Relaxed structures: F-43m BeSe(110) on Fm-3m Mg2Si(110)

3 cells of BeSe(110) on 2 of Mg2Si(110), with [1-1-2] along [001]; the film is strained by +0.1% and +0.1% in the plane and +0.1% along its normal. The learned potential PET-MAD placed the film on the substrate, for up to three pairs of terminations. DFT then relaxed up to 6 Å on each side of the interface, with the rest of the substrate held and the rest of the film rigid, and the same atoms of each slab alone.

The strained slab of F-43m BeSe(110) alone (30 Be and 30 Se atoms), relaxed in r2SCAN+rVV10:
60
Lattice="0 6.3218 0 -8.9404 0 0 0 0 30.24" pbc="T T F"
Se -5.803 0.788 6.819
Se -8.783 2.894 6.819
Se -2.823 5.002 6.818
Be -3.735 0.55 7.366
Be -6.715 2.658 7.367
Be -0.756 4.764 7.367
Be -0.536 1.913 8.693
Be -3.517 4.02 8.693
Be -6.497 6.128 8.693
Se -2.774 1.91 8.755
Se -5.754 4.017 8.756
Se -8.734 6.124 8.755
Se -5.76 0.847 10.561
Be -3.523 0.849 10.584
Se -8.741 2.955 10.561
Be -6.505 2.956 10.585
Se -2.78 5.061 10.561
Be -0.544 5.064 10.584
Se -2.775 1.908 12.383
Be -0.54 1.908 12.383
Se -5.755 4.015 12.383
Be -3.52 4.015 12.383
Se -8.735 6.123 12.383
Be -6.5 6.123 12.383
Se -5.755 0.854 14.208
Be -3.52 0.854 14.208
Se -8.735 2.962 14.208
Be -6.5 2.962 14.208
Se -2.775 5.069 14.208
Be -0.54 5.069 14.208
Se -2.775 1.908 16.033
Be -0.54 1.908 16.033
Se -5.755 4.015 16.033
Be -3.52 4.015 16.033
Se -8.735 6.123 16.033
Be -6.5 6.123 16.033
Se -5.755 0.854 17.857
Be -3.52 0.854 17.857
Se -8.735 2.962 17.857
Be -6.5 2.962 17.857
Se -2.775 5.069 17.857
Be -0.54 5.069 17.857
Se -2.78 1.902 19.678
Be -0.544 1.903 19.657
Se -5.76 4.009 19.678
Be -3.524 4.01 19.657
Se -8.74 6.116 19.678
Be -6.504 6.117 19.657
Se -5.753 0.859 21.486
Be -3.515 0.862 21.547
Se -8.733 2.966 21.486
Be -6.495 2.97 21.547
Se -2.773 5.073 21.486
Be -0.535 5.077 21.547
Be -0.754 1.605 22.876
Be -3.734 3.712 22.876
Be -6.714 5.82 22.876
Se -2.821 1.843 23.422
Se -5.801 3.95 23.422
Se -8.781 6.057 23.422
